Relaxed structures: SrGeV2O8

Films of SrGeV2O8 with (100) faces were cut to different thicknesses. Each has the bulk's composition, and bare surfaces. Indices refer to the conventional cell of the ordered crystal (C2/m). The in-plane lattice was held at the bulk's, and all atoms relaxed.

SrGeV2O8 (C2/m), relaxed in PBEsol (GPAW):
{"group": "C2/m", "cell": {"a": 8.393, "b": 5.529, "c": 7.126, "beta": 92.35}, "sites": [["Ge", "2c", 0, 0, 0.5], ["O", "4i", 0.2015, 0.5, 0.0767], ["O", "4i", 0.2229, 0, 0.541], ["O", "8j", 0.0165, 0.2351, 0.3076], ["Sr", "2a", 0, 0, 0], ["V", "4i", 0.1315, 0.5, 0.2893]]}

The (100) surface of SrGeV2O8 (C2/m), 4.2 Å film, relaxed in HSE06 (VASP):
12
Lattice="7.1649 0 0 0 5.5047 0 0 0 16.7167" pbc="T T F"
O 2.78 2.752 6.949
O 0.856 0 7.229
O 5.071 1.276 7.73
O 5.071 4.229 7.73
V 2.313 0 7.899
Sr 0.175 2.752 8.358
Ge 3.757 2.752 8.358
V 5.201 0 8.817
O 2.443 1.276 8.987
O 2.443 4.229 8.987
O 6.658 0 9.488
O 4.734 2.752 9.768

The (100) surface of SrGeV2O8 (C2/m), 4.2 Å film, relaxed in PBEsol (GPAW):
12
Lattice="7.1273 0 0 0 5.5283 0 0 0 16.7167" pbc="T T F"
O 2.45 2.764 7.137
O 0.959 0 7.392
O 4.778 1.247 7.556
O 4.778 4.282 7.556
V 2.454 0 8.001
Sr 0.174 2.764 8.358
Ge 3.737 2.764 8.358
V 5.021 0 8.716
O 2.697 1.247 9.161
O 2.697 4.282 9.161
O 6.516 0 9.325
O 5.025 2.764 9.58

The (100) surface of SrGeV2O8 (C2/m), 4.2 Å film, relaxed in r2SCAN (VASP):
12
Lattice="7.1704 0 0 0 5.5249 0 0 0 16.7167" pbc="T T F"
O 2.527 2.762 7.116
O 0.954 0 7.366
O 4.835 1.252 7.577
O 4.835 4.273 7.577
V 2.453 0 7.988
Sr 0.175 2.762 8.358
Ge 3.76 2.762 8.358
V 5.067 0 8.728
O 2.685 1.252 9.139
O 2.685 4.273 9.139
O 6.566 0 9.351
O 4.993 2.762 9.601

The (100) surface of SrGeV2O8 (C2/m), 8.4 Å film, relaxed in HSE06 (VASP):
24
Lattice="7.1649 0 0 0 5.5047 0 0 0 20.909" pbc="T T F"
O 3.397 2.752 6.62
O 0.636 0 6.765
V 2.095 0 7.412
Ge 3.712 2.752 8.284
O 2.142 1.327 8.435
O 2.142 4.178 8.435
O 5.046 1.426 8.494
Sr 0.089 2.752 8.528
O 5.046 4.078 8.494
V 5.257 0 9.473
O 6.822 0 9.965
O 3.488 2.752 10.13
O 4.2 0 10.779
O 0.867 2.752 10.944
V 2.432 2.752 11.436
Sr 0.435 0 12.381
O 2.643 1.326 12.415
O 2.643 4.179 12.415
O 5.547 1.426 12.475
O 5.547 4.079 12.475
Ge 3.977 0 12.625
V 5.594 2.752 13.497
O 7.053 2.752 14.144
O 4.292 0 14.289

The (100) surface of SrGeV2O8 (C2/m), 8.4 Å film, relaxed in PBEsol (GPAW):
24
Lattice="7.1273 0 0 0 5.5283 0 0 0 20.909" pbc="T T F"
O 3.199 2.764 6.635
O 0.56 0 6.947
V 2.055 0 7.531
Ge 3.615 2.764 8.321
O 4.994 1.442 8.431
O 4.994 4.086 8.431
O 2.133 1.348 8.562
Sr 0.065 2.764 8.593
O 2.133 4.18 8.562
V 5.201 0 9.414
O 6.772 0 9.942
O 3.548 2.764 10.215
O 4.101 0 10.694
O 0.876 2.764 10.967
V 2.448 2.764 11.495
Sr 0.456 0 12.316
O 5.515 1.416 12.347
O 5.515 4.113 12.347
O 2.654 1.322 12.478
O 2.654 4.206 12.478
Ge 4.033 0 12.588
V 5.593 2.764 13.378
O 7.088 2.764 13.962
O 4.449 0 14.274

The (100) surface of SrGeV2O8 (C2/m), 8.4 Å film, relaxed in r2SCAN (VASP):
24
Lattice="7.1704 0 0 0 5.5249 0 0 0 20.909" pbc="T T F"
O 3.217 2.762 6.661
O 0.557 0 6.953
V 2.062 0 7.54
Ge 3.632 2.762 8.326
O 4.996 1.439 8.433
O 4.996 4.086 8.433
O 2.149 1.346 8.571
Sr 0.052 2.762 8.584
O 2.149 4.179 8.571
V 5.219 0 9.413
O 6.803 0 9.925
O 3.569 2.762 10.202
O 4.126 0 10.707
O 0.892 2.762 10.984
V 2.475 2.762 11.496
Sr 0.472 0 12.325
O 5.546 1.417 12.338
O 5.546 4.108 12.338
O 2.699 1.324 12.476
O 2.699 4.201 12.476
Ge 4.063 0 12.583
V 5.632 2.762 13.369
O 7.137 2.762 13.956
O 4.477 0 14.248

The (100) surface of SrGeV2O8 (C2/m), 12.6 Å film, relaxed in HSE06 (VASP):
36
Lattice="7.1649 0 0 0 5.5047 0 0 0 25.1014" pbc="T T F"
O 3.452 2.752 6.596
O 0.655 0 6.742
V 2.124 0 7.374
Ge 3.759 2.752 8.262
O 2.179 1.326 8.391
Sr 0.128 2.752 8.447
O 2.179 4.179 8.391
O 5.094 1.435 8.478
O 5.094 4.07 8.478
V 5.293 0 9.453
O 6.827 0 10.022
O 3.477 2.752 10.104
O 4.199 0 10.718
O 0.829 2.752 10.891
V 2.39 2.752 11.389
O 2.58 1.305 12.351
O 2.58 4.2 12.351
Sr 0.349 0 12.551
Ge 3.932 0 12.551
O 5.283 1.305 12.75
O 5.283 4.2 12.75
V 5.473 2.752 13.713
O 7.034 2.752 14.211
O 3.664 0 14.383
O 4.386 2.752 14.997
O 1.036 0 15.08
V 2.57 0 15.648
O 2.769 1.435 16.624
O 2.769 4.07 16.624
O 5.684 1.326 16.711
Sr 0.571 2.752 16.655
O 5.684 4.179 16.711
Ge 4.105 2.752 16.839
V 5.739 0 17.728
O 0.044 0 18.359
O 4.412 2.752 18.506

The (100) surface of SrGeV2O8 (C2/m), 12.6 Å film, relaxed in PBEsol (GPAW):
36
Lattice="7.1273 0 0 0 5.5283 0 0 0 25.1014" pbc="T T F"
O 3.215 2.764 6.647
O 0.544 0 6.968
V 2.049 0 7.535
Ge 3.633 2.764 8.334
O 5.012 1.448 8.458
Sr 0.072 2.764 8.542
O 5.012 4.08 8.458
O 2.137 1.347 8.559
O 2.137 4.181 8.559
V 5.205 0 9.442
O 6.739 0 10.045
O 3.502 2.764 10.228
O 4.064 0 10.68
O 0.792 2.764 10.94
V 2.358 2.764 11.47
O 2.537 1.305 12.439
O 2.537 4.223 12.439
Sr 0.347 0 12.551
Ge 3.911 0 12.551
O 5.285 1.305 12.663
O 5.285 4.223 12.663
V 5.464 2.764 13.632
O 7.03 2.764 14.161
O 3.758 0 14.421
O 4.32 2.764 14.874
O 1.083 0 15.056
V 2.617 0 15.66
O 5.685 1.347 16.542
O 5.685 4.181 16.542
O 2.811 1.448 16.644
Sr 0.623 2.764 16.559
O 2.811 4.08 16.644
Ge 4.189 2.764 16.768
V 5.773 0 17.566
O 0.151 0 18.133
O 4.607 2.764 18.454

The (100) surface of SrGeV2O8 (C2/m), 12.6 Å film, relaxed in r2SCAN (VASP):
36
Lattice="7.1704 0 0 0 5.5249 0 0 0 25.1014" pbc="T T F"
O 3.222 2.762 6.678
O 0.515 0 6.986
V 2.034 0 7.549
Ge 3.632 2.762 8.344
O 4.997 1.446 8.462
Sr 0.043 2.762 8.549
O 4.997 4.079 8.462
O 2.134 1.345 8.572
O 2.134 4.18 8.572
V 5.212 0 9.438
O 6.763 0 10.022
O 3.506 2.762 10.219
O 4.085 0 10.697
O 0.79 2.762 10.971
V 2.371 2.762 11.479
O 2.57 1.305 12.44
O 2.57 4.22 12.44
Sr 0.349 0 12.551
Ge 3.935 0 12.551
O 5.3 1.305 12.661
O 5.3 4.22 12.661
V 5.498 2.762 13.623
O 7.08 2.762 14.13
O 3.784 0 14.404
O 4.363 2.762 14.883
O 1.106 0 15.08
V 2.658 0 15.663
O 5.735 1.345 16.529
O 5.735 4.18 16.529
O 2.872 1.446 16.64
Sr 0.656 2.762 16.553
O 2.872 4.079 16.64
Ge 4.237 2.762 16.757
V 5.836 0 17.553
O 0.184 0 18.115
O 4.648 2.762 18.423
